Relaxed structures from a DFT study of Be on Si's site in SiO2 (P3221)

They can include metastable forms and reference structures, such as a clean host or a free molecule. Learned potentials proposed many of the starting structures, and made any amorphous part.

A periodic cell (BeO96Si47, charge -2), relaxed in r2SCAN:
144
Lattice="-12.2978 4.2601 0 -2.4596 -12.7802 0 7.3787 4.2601 10.8319" pbc="T T T"
Si -6.028 -10.517 0.026
Si -8.548 -6.277 0.039
Be -13.429 -6.206 0.002
Si -6.079 -1.992 0.001
O -11.904 -6.003 0.522
O -7.051 -6.027 0.615
O -2.162 -6.014 0.627
O -9.538 -1.77 0.629
O -4.622 -1.757 0.646
O -11.991 2.465 0.643
O -7.074 2.529 0.622
O -4.587 -10.299 0.666
O -4.602 -6.781 1.149
O -2.045 -11.031 1.234
O -11.991 -2.489 1.171
O -7.08 -2.505 1.162
O -2.159 -2.505 1.156
O -9.517 1.772 1.164
O -4.618 1.765 1.16
O -9.477 -6.754 1.254
Si -11.042 -6.491 1.717
Si -3.48 -10.802 1.776
Si -6.06 -6.534 1.783
Si -1.167 -6.534 1.788
Si -8.545 -2.271 1.799
Si -3.61 -2.256 1.807
Si -10.975 2.008 1.807
Si -6.079 2.016 1.784
O -11.494 -7.89 2.442
O -6.597 -7.905 2.441
O -9.059 -3.65 2.444
O -4.133 -3.641 2.447
O -6.616 0.629 2.416
O -1.67 0.618 2.444
O -1.687 -7.876 2.485
O -11.475 0.612 2.454
O -1.089 -5.384 2.935
O -3.574 -9.678 2.986
O -10.943 -5.421 2.975
O -5.993 -5.415 2.952
O -8.472 -1.144 2.957
O -3.542 -1.142 2.97
O 1.379 -1.148 2.979
O -6.006 3.113 2.971
Si -7.524 -8.524 3.609
Si -2.629 -8.546 3.606
Si -10.008 -4.289 3.595
Si -5.067 -4.27 3.606
Si -0.143 -4.263 3.594
Si -7.53 0.002 3.592
Si -2.594 0.014 3.595
Si -9.978 4.284 3.579
O -6.013 -3.132 4.242
O -1.072 -3.107 4.228
O -8.465 1.135 4.25
O -8.448 -7.387 4.276
O -3.559 -7.398 4.277
O -10.913 -3.121 4.253
O -3.555 1.13 4.259
O 1.373 1.122 4.288
O -6.575 -0.623 4.734
O -1.683 -9.14 4.786
O -9.049 -4.881 4.763
O -4.132 -4.889 4.767
O 0.767 -4.891 4.775
O -1.692 -0.621 4.784
O -9.045 3.646 4.753
O -4.124 3.635 4.767
Si -8.522 -6.252 5.421
Si -3.619 -6.271 5.427
Si 1.312 -6.268 5.418
Si -6.078 -2.005 5.406
Si -1.173 -2.01 5.413
Si -3.618 2.249 5.419
Si -8.538 2.267 5.405
Si 1.303 2.259 5.422
O -4.618 -1.78 6.041
O -7.067 -6.004 6.067
O -2.157 -6.021 6.066
O 0.277 -1.764 6.077
O -9.542 -1.747 6.072
O -7.084 2.495 6.059
O -2.164 2.481 6.078
O 2.76 2.508 6.074
O -2.178 -2.552 6.55
O -7.099 -2.492 6.547
O -4.62 -6.756 6.595
O 0.301 -6.775 6.576
O 2.74 -2.493 6.554
O -4.629 1.761 6.577
O 0.306 1.771 6.602
O -7.07 6.035 6.587
Si -1.151 -6.522 7.227
Si -3.634 -2.305 7.221
Si 1.298 -2.257 7.227
Si -6.094 1.967 7.233
Si -1.156 1.994 7.243
Si 3.769 2.013 7.231
Si -6.073 -6.493 7.254
Si -8.526 -2.229 7.252
O -4.15 -3.683 7.85
O -1.676 -7.905 7.87
O 3.232 -7.892 7.851
O 0.779 -3.632 7.885
O -6.61 0.592 7.855
O -1.654 0.614 7.899
O 3.258 0.626 7.879
O -4.147 4.88 7.853
O -3.517 -1.151 8.338
O -6.014 -5.406 8.421
O -1.064 -5.413 8.396
O 3.817 -5.37 8.39
O 1.378 -1.126 8.378
O -6.015 3.112 8.378
O -1.097 3.13 8.395
O 3.833 3.131 8.393
Si 2.322 -8.504 9.031
Si -2.617 -0.031 9.04
Si 2.313 0.008 9.037
Si -5.075 4.252 9.016
Si -0.163 4.277 9.036
Si -0.142 -4.264 9.056
Si -5.162 -4.153 9.071
Si -7.488 -0.022 9.113
O 3.807 -3.051 9.576
O -6.08 -3.022 9.604
O 1.377 -7.374 9.681
O -1.096 -3.14 9.701
O -3.542 1.138 9.653
O 1.37 1.164 9.656
O -6.013 5.391 9.667
O -1.088 5.428 9.669
O 0.805 -4.877 10.208
O -4.166 -4.843 10.184
O -1.671 -0.636 10.2
O 3.22 -0.596 10.226
O -4.135 3.631 10.176
O 5.701 3.631 10.188
O 0.771 3.654 10.203
O -6.64 -0.527 10.311
Si 3.766 -2.015 10.798
Si -3.624 2.242 10.822
Si 6.232 2.257 10.828
Si -1.17 6.578 10.814

A periodic cell (BeO96Si47), relaxed in HSEsol:
144
Lattice="-12.3311 4.2716 0 -2.4662 -12.8149 0 7.3987 4.2716 10.8366" pbc="T T T"
Si -8.631 -6.314 0.044
Si -6.081 -2.005 0.012
Si -3.657 -6.317 0.057
O -2.557 -10.647 0.307
O -7.14 -6.187 0.642
O -9.486 -1.807 0.625
O -4.625 -1.722 0.626
O -7.12 2.566 0.633
O -4.94 -9.946 0.741
O -2.187 -6.127 0.667
O -12.053 2.533 0.751
O -12.227 -6.308 0.923
O -2.181 -2.567 1.051
O -11.988 -2.371 1.097
O -4.742 1.707 1.105
O -9.559 1.848 1.077
O -4.663 -6.777 1.216
O -9.61 -6.74 1.227
O -7.055 -2.48 1.205
Si -3.725 -10.532 1.57
Si -3.579 -2.206 1.747
Si -6.126 -6.53 1.84
Si -1.079 -6.431 1.795
Si -8.525 -2.277 1.825
Si -6.154 2.038 1.798
Si -10.951 2.063 1.827
Si -11.06 -6.584 1.927
O -1.588 0.853 2.223
O -9.062 -3.636 2.485
O -4.132 -3.515 2.484
O -11.381 0.668 2.494
O -6.705 0.69 2.468
O -6.58 -7.853 2.629
O -1.408 -7.773 2.593
O -3.243 -9.568 2.712
O -11.287 -7.961 2.748
O -1.048 -5.224 2.85
O -3.364 -1.007 2.797
O -6.045 -5.291 2.862
O -5.995 3.16 2.935
O -10.959 -5.379 3.008
O -8.491 -1.146 2.969
O 1.518 -1.108 2.991
Si -2.449 0.145 3.429
Si -2.433 -8.49 3.578
Si -10.005 -4.266 3.634
Si -5.074 -4.229 3.572
Si -0.068 -4.193 3.589
Si -7.575 -0.005 3.626
Si -7.573 -8.551 3.686
Si -9.876 4.22 3.765
O -3.506 -7.456 4.169
O -0.965 -3.018 4.206
O -3.416 1.196 4.173
O -8.533 -7.449 4.348
O -10.908 -3.114 4.304
O -5.986 -3.137 4.307
O -8.515 1.075 4.346
O 1.487 1.088 4.359
O -1.451 -0.481 4.524
O -4.128 -4.955 4.648
O -6.595 -0.633 4.734
O -1.64 -9.215 4.762
O -9.073 -4.909 4.779
O 0.765 -4.903 4.766
O -4.257 3.551 4.857
O -9.061 3.528 4.976
Si -3.622 -6.324 5.308
Si -1.075 -1.846 5.298
Si 1.293 -6.26 5.441
Si -6.101 -1.995 5.427
Si -3.671 2.173 5.437
Si -8.579 -6.277 5.451
Si 1.329 2.244 5.459
Si -8.601 2.109 5.573
O -2.17 -6.112 5.954
O -7.109 -6.034 6.043
O -9.61 -1.725 6.131
O -4.687 -1.703 6.113
O 0.327 -1.638 6.054
O -2.259 2.454 6.146
O 2.739 2.521 6.173
O -7.191 2.196 6.336
O -4.643 -6.826 6.435
O -2.174 -2.261 6.385
O -7.15 -2.474 6.544
O -4.69 1.541 6.532
O 0.273 -6.733 6.594
O 0.254 1.786 6.56
O -7.111 6.093 6.635
O 2.654 -2.669 6.652
Si -6.047 -6.516 7.15
Si -1.214 -6.536 7.171
Si -8.578 -2.28 7.229
Si -3.577 -2.207 7.162
Si 1.226 -2.24 7.245
Si -1.176 2.007 7.247
Si 3.774 2.034 7.299
Si -6.035 1.822 7.386
O -3.941 -3.671 7.711
O -4.093 4.93 7.816
O -1.679 -7.915 7.854
O -9.087 -3.663 7.857
O 0.556 -3.555 7.864
O -1.616 0.622 7.924
O 3.285 0.65 7.955
O -5.876 -5.374 8.253
O -1.267 -5.371 8.277
O -6.457 0.519 8.291
O 3.842 -5.469 8.43
O -3.474 -1.152 8.376
O 1.403 -1.128 8.391
O -5.84 3.066 8.387
O -1.087 3.149 8.373
O 3.85 3.154 8.454
Si -4.949 -4.201 8.876
Si -0.367 -4.248 8.98
Si -4.947 4.262 8.992
Si -0.136 4.271 9.016
Si 2.369 -8.548 9.06
Si -2.566 -0.02 9.053
Si 2.334 -0.012 9.07
Si 4.694 -4.38 9.196
O -5.811 -3.004 9.418
O -1.271 -3.143 9.702
O -3.512 1.122 9.679
O 1.397 1.103 9.74
O -5.877 5.372 9.687
O -1.042 5.417 9.668
O 1.517 -7.382 9.759
O 3.78 -3.203 9.763
O 0.555 -4.952 10.086
O -4.073 -4.872 10.062
O -3.952 3.67 10.105
O 3.257 -0.681 10.208
O -1.662 -0.634 10.233
O 0.79 3.615 10.157
O 5.805 3.604 10.154
O 5.35 -5.114 10.627
Be -5.822 -2.261 10.703
Si 1.156 -6.233 10.813
Si 6.3 2.229 10.822
Si -3.531 2.286 10.794
Si -1.143 6.59 10.764

A periodic cell (BeO96Si47, charge -1, net moment 1 μB), relaxed in HSEsol:
144
Lattice="-12.3311 4.2716 0 -2.4662 -12.8149 0 7.3987 4.2716 10.8366" pbc="T T T"
Si -8.577 -6.3 0.044
Si -3.635 -6.309 0.015
Si -6.094 -2.01 0.004
O -11.975 -6.115 0.625
O -7.084 -6.084 0.62
O -7.132 2.528 0.649
O -4.762 -10.186 0.701
O -2.182 -6.065 0.654
O -9.561 -1.795 0.65
O -4.648 -1.756 0.653
O -12.064 2.502 0.698
O -2.258 -10.857 0.91
O -12.031 -2.475 1.138
O -2.192 -2.543 1.101
O -4.702 1.737 1.121
O -9.581 1.796 1.11
O -4.636 -6.773 1.185
O -7.104 -2.486 1.162
O -9.502 -6.756 1.263
Si -3.629 -10.69 1.72
Si -11.032 -6.523 1.787
Si -6.095 -6.523 1.809
Si -1.142 -6.515 1.797
Si -8.557 -2.266 1.813
Si -3.61 -2.239 1.783
Si -11 2.038 1.809
Si -6.128 2.027 1.795
O -1.616 0.722 2.393
O -11.442 -7.904 2.547
O -6.603 -7.872 2.515
O -1.617 -7.858 2.519
O -9.061 -3.631 2.482
O -4.139 -3.583 2.48
O -11.472 0.655 2.48
O -6.652 0.665 2.465
O -3.516 -9.626 2.923
O -6.017 -5.356 2.916
O -1.051 -5.349 2.906
O -3.461 -1.08 2.885
O -5.996 3.146 2.941
O -10.943 -5.399 2.971
O -8.482 -1.132 2.953
O 1.443 -1.114 2.956
Si -2.528 0.053 3.54
Si -7.544 -8.547 3.631
Si -2.578 -8.528 3.61
Si -10.002 -4.289 3.617
Si -5.077 -4.251 3.602
Si -0.103 -4.256 3.597
Si -7.556 -0.001 3.615
Si -9.946 4.272 3.638
O -1.026 -3.115 4.246
O -3.487 1.138 4.239
O -8.484 -7.447 4.32
O -3.532 -7.413 4.262
O -10.902 -3.145 4.304
O -6.007 -3.135 4.279
O -8.496 1.107 4.296
O 1.426 1.114 4.296
O -4.145 -4.918 4.728
O -6.603 -0.638 4.743
O -1.592 -0.602 4.673
O -1.679 -9.198 4.766
O -9.056 -4.926 4.757
O 0.795 -4.924 4.753
O -9.069 3.598 4.817
O -4.162 3.595 4.773
Si -8.564 -6.292 5.435
Si -3.633 -6.284 5.398
Si 1.31 -6.283 5.436
Si -6.105 -2.007 5.424
Si -1.141 -1.975 5.374
Si -3.643 2.22 5.419
Si 1.3 2.247 5.425
Si -8.586 2.211 5.463
O -2.186 -6.044 6.048
O -7.118 -6.052 6.084
O -4.671 -1.755 6.09
O -9.601 -1.742 6.133
O 0.281 -1.736 6.08
O -2.222 2.471 6.12
O 2.727 2.502 6.118
O -7.155 2.396 6.163
O -4.65 -6.781 6.533
O -7.147 -2.488 6.543
O -2.195 -2.447 6.483
O -4.681 1.688 6.531
O 0.268 -6.758 6.569
O 2.704 -2.553 6.583
O 0.261 1.762 6.556
O -7.127 6.063 6.585
Si -6.076 -6.514 7.224
Si -1.184 -6.52 7.21
Si -3.624 -2.27 7.206
Si 1.271 -2.25 7.237
Si -1.17 1.999 7.242
Si -8.56 -2.25 7.257
Si -6.085 1.942 7.278
Si 3.763 2.027 7.25
O -4.068 -3.682 7.807
O -1.679 -7.896 7.874
O 3.252 -7.907 7.882
O 0.711 -3.598 7.899
O -1.644 0.63 7.926
O 3.273 0.652 7.922
O -4.107 4.913 7.871
O -6.551 0.601 8.032
O -1.132 -5.387 8.347
O -5.966 -5.394 8.351
O 3.865 -5.413 8.413
O -3.498 -1.149 8.351
O 1.399 -1.117 8.37
O -5.948 3.126 8.359
O -1.067 3.144 8.368
O 3.85 3.158 8.389
Si 2.339 -8.539 9.042
Si -0.222 -4.257 9.032
Si -5.072 -4.194 8.996
Si -5.024 4.263 9.016
Si -0.138 4.276 9.025
Si -7.541 -0.049 9.143
Si -2.596 -0.031 9.052
Si 2.333 -0.005 9.051
O -5.96 -3.043 9.544
O 1.422 -7.405 9.71
O 3.816 -3.158 9.703
O -1.148 -3.144 9.715
O -3.53 1.115 9.682
O 1.396 1.119 9.712
O -5.956 5.388 9.684
O -1.061 5.401 9.689
O -4.126 -4.896 10.121
O 0.702 -4.924 10.162
O -1.672 -0.65 10.213
O 3.252 -0.66 10.196
O -4.09 3.622 10.157
O 0.797 3.623 10.162
O 5.727 3.606 10.172
O -6.656 -0.632 10.364
Be -5.92 -2.048 10.731
Si 1.25 -6.27 10.835
Si -3.607 2.243 10.824
Si 6.253 2.241 10.827
Si -1.17 6.568 10.798

A periodic cell (BeO96Si47, charge -2), relaxed in HSEsol:
144
Lattice="-12.3311 4.2716 0 -2.4662 -12.8149 0 7.3987 4.2716 10.8366" pbc="T T T"
Si -6.05 -10.559 0.028
Si -8.579 -6.311 0.041
Be -13.474 -6.239 0.002
Si -6.106 -2.013 0.001
O -11.967 -6.031 0.543
O -7.101 -6.047 0.639
O -2.201 -6.046 0.649
O -7.125 2.531 0.648
O -4.631 -10.332 0.697
O -9.598 -1.785 0.652
O -4.671 -1.772 0.675
O -12.058 2.463 0.671
O -4.648 -6.795 1.122
O -12.056 -2.491 1.145
O -7.134 -2.506 1.134
O -2.2 -2.502 1.128
O -9.575 1.789 1.139
O -4.662 1.778 1.133
O -2.081 -11.051 1.212
O -9.53 -6.768 1.236
Si -11.08 -6.496 1.719
Si -3.498 -10.813 1.778
Si -6.085 -6.535 1.782
Si -1.178 -6.537 1.788
Si -8.578 -2.262 1.798
Si -3.628 -2.246 1.808
Si -11.013 2.029 1.808
Si -6.103 2.037 1.784
O -6.624 0.664 2.442
O -11.517 -7.877 2.472
O -6.607 -7.89 2.467
O -1.68 -7.862 2.517
O -9.074 -3.625 2.472
O -4.13 -3.616 2.479
O -11.492 0.647 2.481
O -1.663 0.657 2.475
O -10.95 -5.409 2.948
O -5.982 -5.402 2.924
O -1.068 -5.369 2.902
O -8.473 -1.119 2.926
O -3.528 -1.117 2.942
O -5.997 3.147 2.945
O -3.562 -9.675 2.965
O 1.402 -1.124 2.954
Si -2.617 -8.568 3.61
Si -7.526 -8.547 3.61
Si -10.017 -4.302 3.596
Si -5.062 -4.281 3.608
Si -0.124 -4.275 3.592
Si -7.533 0.001 3.591
Si -2.583 0.015 3.598
Si -9.989 4.296 3.581
O -8.446 -7.437 4.309
O -3.542 -7.443 4.31
O -10.917 -3.159 4.286
O -6.006 -3.167 4.271
O -1.048 -3.142 4.256
O -8.464 1.111 4.278
O -3.541 1.105 4.292
O 1.4 1.099 4.318
O -9.059 -4.93 4.734
O -4.133 -4.936 4.744
O 0.778 -4.942 4.745
O -6.583 -0.66 4.704
O -9.061 3.62 4.726
O -4.119 3.611 4.738
O -1.675 -9.198 4.762
O -1.684 -0.657 4.758
Si -8.554 -6.285 5.424
Si -3.638 -6.302 5.432
Si 1.306 -6.302 5.421
Si -6.104 -2.025 5.407
Si -1.185 -2.032 5.414
Si -3.637 2.24 5.422
Si 1.297 2.25 5.425
Si -8.573 2.257 5.406
O -7.121 -6.029 6.098
O -2.199 -6.041 6.102
O -9.605 -1.757 6.104
O -4.667 -1.789 6.07
O 0.239 -1.776 6.112
O -7.142 2.495 6.09
O -2.207 2.479 6.112
O 2.731 2.505 6.107
O -2.222 -2.554 6.52
O -7.155 -2.49 6.519
O 2.709 -2.496 6.525
O -4.668 -6.768 6.571
O 0.265 -6.786 6.551
O -4.681 1.778 6.55
O 0.271 1.782 6.578
O -7.125 6.06 6.563
Si -1.163 -6.524 7.232
Si -3.654 -2.297 7.222
Si 1.292 -2.248 7.231
Si -6.122 1.989 7.236
Si -1.169 2.014 7.249
Si 3.771 2.034 7.236
Si -6.098 -6.497 7.258
Si -8.559 -2.219 7.252
O -1.67 -7.892 7.903
O 3.252 -7.881 7.879
O -4.151 -3.661 7.875
O 0.792 -3.607 7.919
O -6.615 0.627 7.885
O -1.645 0.649 7.936
O 3.282 0.662 7.914
O -4.148 4.925 7.884
O -3.501 -1.13 8.31
O -6.005 -5.397 8.399
O -1.04 -5.402 8.375
O 3.853 -5.358 8.364
O 1.411 -1.102 8.354
O -6.011 3.147 8.354
O -1.076 3.165 8.373
O 3.867 3.168 8.37
Si 2.348 -8.526 9.035
Si -2.608 -0.033 9.044
Si 2.338 0.01 9.042
Si -5.073 4.262 9.02
Si -0.147 4.29 9.042
Si -0.123 -4.276 9.062
Si -5.158 -4.164 9.075
Si -7.493 -0.022 9.115
O -6.074 -3.054 9.633
O 3.836 -3.081 9.599
O 1.408 -7.418 9.714
O -1.074 -3.177 9.736
O -3.532 1.113 9.683
O 1.396 1.143 9.684
O -6.006 5.379 9.699
O -1.068 5.419 9.702
O -4.164 -4.887 10.16
O 0.822 -4.923 10.188
O -1.672 -0.677 10.18
O 3.237 -0.627 10.209
O -4.138 3.604 10.152
O 0.782 3.632 10.182
O 5.73 3.607 10.162
O -6.652 -0.561 10.293
Si 3.767 -2.036 10.801
Si -3.644 2.23 10.825
Si 6.24 2.248 10.832
Si -1.18 6.583 10.819
